Relaxed structures from a DFT study of one Ni atom on free-standing monolayer 1H-WSe2 with one Se vacancy in the upper face

They can include metastable forms and reference structures, such as a clean host or a free molecule. Learned potentials proposed many of the starting structures, and made any amorphous part.

A slab (NiSe53W27, net moment 2 μB), relaxed in r2SCAN+rVV10:
81
Lattice="14.8463 8.5715 0 -14.8463 8.5715 0 0 0 17" pbc="T T F"
Ni -1.706 0.985 6.289
Se -14.735 8.506 7.032
Se -1.658 2.979 7.213
Se 11.437 8.517 7.213
Se 1.677 2.842 7.282
Se -4.966 2.866 7.328
Se -9.894 5.712 7.348
Se 0.015 5.747 7.335
Se -11.54 8.595 7.307
Se -4.97 14.256 7.334
Se -1.624 14.268 7.282
Se 1.632 14.267 7.308
Se -6.603 5.722 7.372
Se -3.314 5.734 7.356
Se 3.304 5.716 7.365
Se 6.591 5.712 7.373
Se -8.249 8.574 7.371
Se -4.953 8.576 7.384
Se -1.652 8.578 7.373
Se 1.655 8.579 7.377
Se 4.942 8.572 7.384
Se 8.223 8.574 7.356
Se -9.887 11.43 7.358
Se -6.603 11.419 7.377
Se -3.298 11.422 7.365
Se 0.004 11.418 7.358
Se 3.295 11.427 7.371
Se 6.588 11.428 7.373
W -1.516 0.875 8.818
W 1.529 0.894 8.879
W 0.023 3.787 8.939
W -3.269 15.228 8.939
W -0.011 15.371 8.879
W -6.596 3.807 9.023
W -3.308 3.79 8.985
W 3.29 3.785 9.004
W 6.594 3.807 9.038
W -11.579 6.684 8.969
W -8.264 6.67 9.032
W -4.95 6.666 9.041
W -1.646 6.656 9.019
W 1.65 6.662 9.029
W 4.945 6.662 9.043
W 8.259 6.668 9.019
W -9.919 9.528 9.018
W -6.607 9.521 9.048
W -3.298 9.529 9.043
W 0 9.528 9.038
W 3.296 9.532 9.048
W 6.598 9.524 9.041
W 9.909 9.54 8.985
W -4.945 12.382 9.029
W -1.634 12.4 9.004
W 1.634 12.396 9.018
W 4.938 12.392 9.032
Se -1.586 2.723 10.547
Se 11.695 8.582 10.547
Se 1.584 2.748 10.604
Se -11.681 8.58 10.615
Se -1.589 14.396 10.604
Se 1.575 14.396 10.615
Se -4.925 2.842 10.671
Se 4.925 2.849 10.692
Se -9.947 5.742 10.676
Se -6.608 5.71 10.697
Se -3.283 5.676 10.681
Se -0.001 5.658 10.661
Se 3.284 5.681 10.692
Se 6.611 5.718 10.698
Se 9.945 5.742 10.661
Se -8.283 8.571 10.701
Se -4.948 8.57 10.711
Se -1.647 8.557 10.698
Se 1.645 8.564 10.705
Se 4.949 8.57 10.711
Se 8.289 8.576 10.681
Se -6.595 11.435 10.705
Se 6.597 11.438 10.697
Se -3.279 11.457 10.692
Se -0.005 11.452 10.692
Se 3.281 11.458 10.701

A slab (NiSe53W27, net moment 2 μB), relaxed in r2SCAN+rVV10:
81
Lattice="14.8463 8.5715 0 -14.8463 8.5715 0 0 0 17" pbc="T T F"
Ni -0.001 1.944 6.581
Se -0.001 16.919 6.621
Se -1.89 2.923 6.824
Se 1.888 2.923 6.824
Se -11.513 8.561 6.928
Se 11.511 8.561 6.928
Se -3.339 5.751 7.045
Se -0.001 5.777 6.964
Se 3.337 5.751 7.045
Se -9.832 11.438 7.047
Se 9.83 11.438 7.047
Se -1.637 14.239 6.998
Se 1.634 14.239 6.998
Se -4.963 14.27 7.046
Se 4.961 14.27 7.046
Se -6.611 5.72 7.082
Se 6.608 5.72 7.082
Se -8.237 8.572 7.068
Se -4.958 8.581 7.09
Se -1.66 8.59 7.067
Se 1.658 8.59 7.067
Se 4.956 8.581 7.09
Se 8.235 8.572 7.068
Se -6.585 11.428 7.086
Se -3.3 11.422 7.075
Se -0.001 11.414 7.06
Se 3.298 11.422 7.075
Se 6.583 11.428 7.086
W -0.001 3.812 8.518
W -13.287 9.42 8.456
W 13.285 9.42 8.456
W -3.268 15.254 8.645
W 3.266 15.254 8.645
W -0.001 15.358 8.563
W -3.337 3.812 8.679
W 3.335 3.812 8.679
W -8.267 6.672 8.734
W -4.959 6.671 8.746
W -1.648 6.657 8.694
W 1.646 6.657 8.694
W 4.956 6.671 8.746
W 8.265 6.672 8.734
W -9.928 9.523 8.689
W -0.001 9.525 8.734
W 9.926 9.523 8.689
W -8.232 12.385 8.745
W -4.935 12.389 8.742
W -1.634 12.383 8.719
W 1.632 12.383 8.719
W 4.933 12.389 8.742
W 8.23 12.385 8.745
W -6.607 9.528 8.754
W -3.301 9.529 8.75
W 3.299 9.529 8.75
W 6.605 9.528 8.754
Se -1.571 2.736 10.155
Se 1.569 2.736 10.155
Se -0.001 5.633 10.307
Se -11.711 8.587 10.271
Se 11.709 8.587 10.271
Se -1.58 14.398 10.302
Se 1.578 14.398 10.302
Se 4.925 2.842 10.377
Se -6.617 5.721 10.411
Se -3.279 5.684 10.374
Se 3.277 5.684 10.374
Se 6.614 5.721 10.411
Se -9.961 5.752 10.371
Se 9.959 5.752 10.371
Se -1.643 8.543 10.39
Se 1.641 8.543 10.39
Se -8.302 8.581 10.392
Se -4.953 8.572 10.419
Se 4.951 8.572 10.419
Se 8.3 8.581 10.392
Se -6.587 11.439 10.417
Se -0.001 11.439 10.4
Se 6.585 11.439 10.417
Se 9.919 11.414 10.377
Se -3.278 11.452 10.408
Se 3.275 11.452 10.408

A slab (NiSe53W27, net moment 2 μB), relaxed in r2SCAN+rVV10:
81
Lattice="14.8463 8.5715 0 -14.8463 8.5715 0 0 0 17" pbc="T T F"
Se -0.001 0 6.766
Se -1.661 2.861 6.836
Se 1.659 2.862 6.833
Se -11.54 8.579 6.834
Se 11.538 8.58 6.836
Se -1.65 14.274 6.834
Se 1.646 14.275 6.833
Se -4.952 2.858 6.895
Se 4.949 2.857 6.894
Se -6.598 5.714 6.902
Se -3.303 5.715 6.898
Se -0.001 5.721 6.89
Se 3.301 5.715 6.897
Se 6.595 5.714 6.901
Se 9.892 5.711 6.889
Se -8.248 8.572 6.897
Se -4.95 8.571 6.911
Se -1.652 8.573 6.903
Se 1.65 8.573 6.902
Se 4.948 8.571 6.911
Se 8.245 8.573 6.898
Se -6.6 11.425 6.902
Se -3.3 11.426 6.897
Se -0.002 11.427 6.896
Se 3.297 11.426 6.898
Se 6.598 11.426 6.902
Se 4.952 14.282 6.889
W -1.612 0.93 8.462
W 1.611 0.932 8.459
W -3.286 3.797 8.549
W -0.001 3.779 8.519
W 3.284 3.796 8.548
W -11.576 6.682 8.518
W 11.572 6.683 8.519
W -9.918 9.517 8.548
W 9.915 9.518 8.549
W -1.648 12.4 8.549
W 1.644 12.401 8.548
W -0.002 15.281 8.46
W 6.596 3.809 8.565
W -8.253 6.669 8.561
W -4.948 6.66 8.572
W -1.652 6.662 8.562
W 1.65 6.663 8.562
W 4.947 6.66 8.571
W 8.25 6.669 8.562
W -6.606 9.524 8.571
W -3.297 9.529 8.571
W 0 9.525 8.566
W 3.295 9.527 8.571
W 6.604 9.525 8.572
W -4.946 12.382 8.562
W 4.944 12.381 8.562
W 8.247 12.38 8.566
Ni -14.844 8.569 10.088
Se -4.935 2.849 10.218
Se -1.607 2.787 10.182
Se 1.607 2.787 10.182
Se 4.933 2.848 10.217
Se -9.929 5.731 10.207
Se -6.606 5.713 10.232
Se -3.291 5.694 10.228
Se 0 5.681 10.207
Se 3.289 5.694 10.227
Se 6.603 5.713 10.233
Se 9.926 5.731 10.207
Se -11.633 8.57 10.182
Se -8.272 8.572 10.227
Se -4.95 8.571 10.234
Se -1.647 8.568 10.232
Se 1.646 8.567 10.233
Se 4.948 8.57 10.234
Se 8.27 8.572 10.227
Se 11.629 8.57 10.183
Se -6.598 11.433 10.232
Se -3.288 11.447 10.227
Se -0.002 11.447 10.218
Se 3.285 11.447 10.227
Se 6.595 11.433 10.233
Se -1.611 14.359 10.182
Se 1.608 14.36 10.182

A slab (NiSe53W27, net moment 2 μB), relaxed in r2SCAN+rVV10:
81
Lattice="14.8463 8.5715 0 -14.8463 8.5715 0 0 0 17" pbc="T T F"
Se -0.003 16.968 6.627
Se -1.854 2.959 6.721
Se 1.844 2.954 6.723
Se -11.408 8.497 6.823
Se 11.399 8.498 6.822
Se -0.005 5.889 6.878
Se -6.597 5.713 7.026
Se 6.588 5.712 7.024
Se -3.329 5.769 6.989
Se 3.319 5.769 6.987
Se -8.206 8.558 7.013
Se -4.948 8.586 7.037
Se -1.667 8.622 7.027
Se 1.657 8.622 7.026
Se 4.938 8.586 7.036
Se 8.197 8.559 7.012
Se -9.847 11.421 6.979
Se -6.593 11.417 7.027
Se -3.305 11.429 7.027
Se -0.004 11.427 7.021
Se 3.296 11.429 7.028
Se 6.584 11.418 7.028
Se 9.837 11.422 6.98
Se -4.99 14.246 6.995
Se -1.648 14.241 6.95
Se 1.639 14.241 6.951
Se 4.981 14.247 6.997
Ni -0.006 1.924 7.488
W -13.08 9.322 8.393
W 13.071 9.32 8.393
W -0.005 4.002 8.468
W -0.005 15.336 8.522
W -3.336 3.818 8.597
W 3.326 3.818 8.596
W -1.642 6.686 8.649
W 1.633 6.685 8.648
W -9.911 9.494 8.628
W 9.902 9.494 8.628
W -3.3 15.234 8.598
W 3.291 15.235 8.6
W -8.251 6.66 8.681
W -4.95 6.676 8.692
W 4.941 6.676 8.69
W 8.241 6.66 8.68
W -6.596 9.524 8.702
W -3.309 9.543 8.707
W -0.005 9.544 8.696
W 3.299 9.543 8.707
W 6.587 9.524 8.701
W -8.246 12.37 8.681
W -4.953 12.377 8.692
W -1.646 12.394 8.676
W 1.637 12.393 8.677
W 4.943 12.377 8.693
W 8.237 12.37 8.683
Se -1.585 2.735 10.047
Se 1.575 2.736 10.048
Se -4.913 2.836 10.302
Se 4.904 2.837 10.301
Se -3.279 5.676 10.311
Se -0.004 5.706 10.322
Se 3.27 5.676 10.31
Se 9.927 5.732 10.324
Se -11.63 8.548 10.276
Se 11.621 8.547 10.275
Se -8.282 8.572 10.337
Se 8.273 8.571 10.336
Se 4.91 14.304 10.325
Se -1.59 14.4 10.261
Se 1.579 14.4 10.262
Se -6.602 5.707 10.352
Se 6.593 5.707 10.351
Se -4.951 8.57 10.373
Se -1.653 8.567 10.352
Se 1.644 8.567 10.351
Se 4.942 8.569 10.373
Se -6.606 11.432 10.364
Se 6.597 11.431 10.364
Se -3.29 11.461 10.366
Se -0.005 11.455 10.359
Se 3.28 11.46 10.366

A slab (NiSe53W27, net moment 2 μB), relaxed in r2SCAN+rVV10:
81
Lattice="14.8463 8.5715 0 -14.8463 8.5715 0 0 0 17" pbc="T T F"
Se 0.152 0.088 6.626
Se 11.358 8.693 6.723
Se -1.64 14.062 6.723
Se -1.659 3.017 6.823
Se 1.783 14.198 6.823
Se 9.744 5.626 6.878
Se -4.972 2.909 6.98
Se 1.69 2.874 6.952
Se 4.948 2.857 7.022
Se -9.848 5.702 6.997
Se -6.596 5.728 7.028
Se 3.296 5.715 7.029
Se 6.546 5.699 7.027
Se -3.313 5.76 7.013
Se 0.014 5.765 6.998
Se -11.513 8.599 6.952
Se -8.25 8.569 7.029
Se -4.966 8.568 7.037
Se -1.653 8.577 7.026
Se 1.663 8.568 7.029
Se 4.937 8.559 7.037
Se 8.186 8.565 6.988
Se -6.638 11.392 7.027
Se -3.336 11.379 6.989
Se 0.032 11.383 6.981
Se 3.331 11.395 7.013
Se 6.601 11.424 7.026
Ni 13.18 7.61 7.486
W -1.536 1.157 8.393
W 0.234 15.236 8.393
W 1.563 0.903 8.523
W 11.379 6.57 8.466
W -3.271 3.816 8.629
W 0.003 3.807 8.6
W 8.236 6.646 8.649
W -11.548 6.671 8.6
W 9.872 9.547 8.597
W -1.643 12.349 8.597
W -4.973 12.381 8.649
W 1.668 12.403 8.629
W -6.594 3.82 8.683
W 3.291 3.796 8.678
W 6.579 3.799 8.697
W -8.247 6.669 8.694
W -4.954 6.672 8.703
W -1.647 6.671 8.681
W 1.652 6.667 8.694
W 4.928 6.661 8.708
W -9.914 9.524 8.678
W -6.615 9.509 8.708
W -3.311 9.521 8.692
W 0.011 9.523 8.683
W 3.301 9.517 8.703
W 6.59 9.516 8.691
W 4.954 12.382 8.681
Se 11.686 8.571 10.047
Se -1.581 14.407 10.047
Se 1.582 2.744 10.263
Se -1.592 2.8 10.276
Se -9.933 5.735 10.326
Se -3.286 5.688 10.338
Se 0 5.675 10.326
Se 9.904 5.718 10.322
Se -11.68 8.57 10.263
Se 8.292 8.569 10.311
Se 9.933 11.403 10.302
Se -3.28 11.469 10.311
Se -0.005 11.473 10.302
Se 3.282 11.454 10.338
Se 1.628 14.366 10.276
Se 4.924 2.843 10.36
Se -6.601 5.71 10.365
Se 3.277 5.685 10.367
Se 6.601 5.715 10.352
Se -8.285 8.567 10.367
Se -4.95 8.574 10.374
Se -1.646 8.575 10.352
Se 1.644 8.572 10.365
Se 4.95 8.57 10.374
Se -6.597 11.431 10.352
Se 6.603 11.431 10.352

A slab (NiSe53W27, net moment 2 μB), relaxed in r2SCAN+rVV10:
81
Lattice="14.8463 8.5715 0 -14.8463 8.5715 0 0 0 17" pbc="T T F"
Se 14.824 8.559 6.636
Se -1.651 2.844 6.814
Se -3.294 5.713 6.836
Se 9.886 5.708 6.823
Se 3.301 5.751 6.841
Se -8.216 8.555 6.841
Se -1.648 8.568 6.836
Se 8.247 8.574 6.83
Se 11.547 8.589 6.772
Se -3.298 11.427 6.829
Se -0.003 11.425 6.819
Se 3.301 11.435 6.835
Se 6.596 11.433 6.836
Se 9.892 11.429 6.819
Se -1.635 14.278 6.772
Se 1.637 14.292 6.814
Se -9.9 5.733 6.862
Se -6.596 5.716 6.856
Se 0.014 5.704 6.862
Se 6.586 5.704 6.879
Se -4.943 8.573 6.862
Se 1.652 8.573 6.855
Se 4.953 8.576 6.862
Se -6.614 11.424 6.879
Se 1.674 2.801 7.02
Se 4.927 2.845 7.029
Se -11.584 8.622 7.02
W 11.575 6.683 8.442
W 13.268 9.442 8.4
W -0.035 15.341 8.4
W -3.31 3.791 8.487
W -0.045 3.801 8.526
W -8.232 6.669 8.539
W -4.931 6.656 8.515
W -1.648 6.668 8.508
W 1.659 6.68 8.539
W 4.937 6.688 8.548
W 8.259 6.683 8.506
W -6.587 9.503 8.548
W -3.281 9.533 8.508
W -0.008 9.536 8.5
W 3.299 9.545 8.515
W 6.615 9.536 8.508
W 9.917 9.525 8.48
W -4.929 12.383 8.506
W -1.639 12.398 8.48
W 1.628 12.382 8.486
W 4.95 12.383 8.508
W 8.254 12.369 8.501
W 3.269 15.204 8.526
W 1.329 0.768 8.583
W 6.638 3.833 8.572
W 3.283 4.005 8.642
W -9.737 9.413 8.642
Ni 3.252 1.878 9.517
Se -1.671 2.752 10.12
Se 9.943 5.741 10.142
Se 11.639 8.56 10.111
Se 1.547 14.32 10.12
Se -1.614 14.372 10.111
Se -6.574 5.686 10.179
Se -3.285 5.687 10.171
Se -0.021 5.716 10.183
Se 6.629 5.761 10.203
Se -4.905 8.562 10.185
Se -1.643 8.575 10.173
Se 1.637 8.608 10.179
Se 4.962 8.615 10.185
Se 8.282 8.585 10.166
Se -6.543 11.433 10.203
Se -0.012 11.444 10.16
Se 6.604 11.434 10.174
Se 9.904 11.412 10.161
Se -3.27 11.453 10.166
Se 3.282 11.455 10.171
Se 4.939 14.267 10.184
Se 3.289 5.844 10.293
Se -8.141 8.499 10.293
Se 1.383 2.8 10.361
Se 5.08 2.933 10.364
Se -11.73 8.37 10.361

A slab (NiSe53W27, net moment 2 μB), relaxed in r2SCAN+rVV10:
81
Lattice="14.8463 8.5715 0 -14.8463 8.5715 0 0 0 17" pbc="T T F"
Se 1.458 2.981 6.705
Se -11.535 8.345 6.706
Se 14.729 8.504 6.658
Se 5.1 2.945 6.779
Se -1.72 2.834 6.908
Se 3.297 5.865 6.875
Se -8.119 8.495 6.875
Se 11.506 8.578 6.907
Se -1.665 14.247 6.907
Se 1.594 14.237 6.908
Se -6.566 5.683 6.998
Se -3.299 5.709 6.994
Se 9.884 5.707 6.962
Se -0.029 5.774 6.956
Se 6.612 5.761 6.961
Se -4.907 8.555 7.002
Se -1.651 8.583 7.004
Se 1.638 8.615 6.998
Se 4.955 8.616 7.002
Se 8.244 8.587 6.989
Se -6.552 11.418 6.961
Se -3.288 11.418 6.989
Se -0.011 11.418 6.989
Se 3.294 11.432 6.994
Se 6.607 11.422 7.004
Se 9.883 11.425 6.989
Se 4.985 14.232 6.956
Ni 3.233 1.868 7.493
W 1.406 0.812 8.393
W -0.049 3.804 8.546
W 3.278 3.989 8.482
W -9.754 9.416 8.482
W 13.263 9.421 8.483
W 3.27 15.198 8.546
W -0.057 15.348 8.483
W -3.301 3.782 8.639
W 6.632 3.829 8.59
W -8.23 6.664 8.627
W 1.656 6.684 8.627
W 4.934 6.685 8.631
W 8.255 6.68 8.641
W 11.565 6.677 8.582
W -6.59 9.502 8.631
W 9.912 9.521 8.643
W -4.934 12.381 8.641
W -1.645 12.395 8.643
W 1.624 12.393 8.639
W -4.933 6.651 8.67
W -1.654 6.67 8.659
W -3.286 9.533 8.675
W -0.011 9.537 8.673
W 3.293 9.546 8.67
W 6.612 9.531 8.675
W 4.95 12.376 8.659
W 8.254 12.366 8.673
Se 1.613 2.758 10.077
Se 4.905 2.833 10.114
Se -11.652 8.59 10.078
Se -1.585 2.729 10.213
Se 11.665 8.562 10.243
Se -1.6 14.393 10.243
Se 1.57 14.406 10.213
Se -9.941 5.748 10.272
Se -6.604 5.711 10.324
Se -3.28 5.678 10.328
Se 0.007 5.66 10.272
Se 3.287 5.718 10.31
Se 6.594 5.701 10.284
Se 9.931 5.734 10.285
Se -8.251 8.56 10.309
Se -4.949 8.572 10.325
Se -1.647 8.566 10.342
Se 1.643 8.569 10.324
Se 4.949 8.572 10.324
Se 8.278 8.565 10.326
Se -6.612 11.432 10.284
Se 6.594 11.434 10.342
Se 9.92 11.408 10.327
Se -3.29 11.458 10.326
Se -0.007 11.458 10.327
Se 3.277 11.464 10.328
